Relaxed crystal structures

Sc4N (Pm-3m), no spin, relaxed in r2SCAN:
{"group": "Pm-3m", "cell": {"a": 4.568}, "sites": [["Sc", "1a", 0, 0, 0], ["Sc", "3c", 0, 0.5, 0.5], ["N", "1b", 0.5, 0.5, 0.5]]}

Sc4C (Pm-3m), no spin, relaxed in r2SCAN:
{"group": "Pm-3m", "cell": {"a": 4.655}, "sites": [["Sc", "1a", 0, 0, 0], ["Sc", "3c", 0, 0.5, 0.5], ["C", "1b", 0.5, 0.5, 0.5]]}
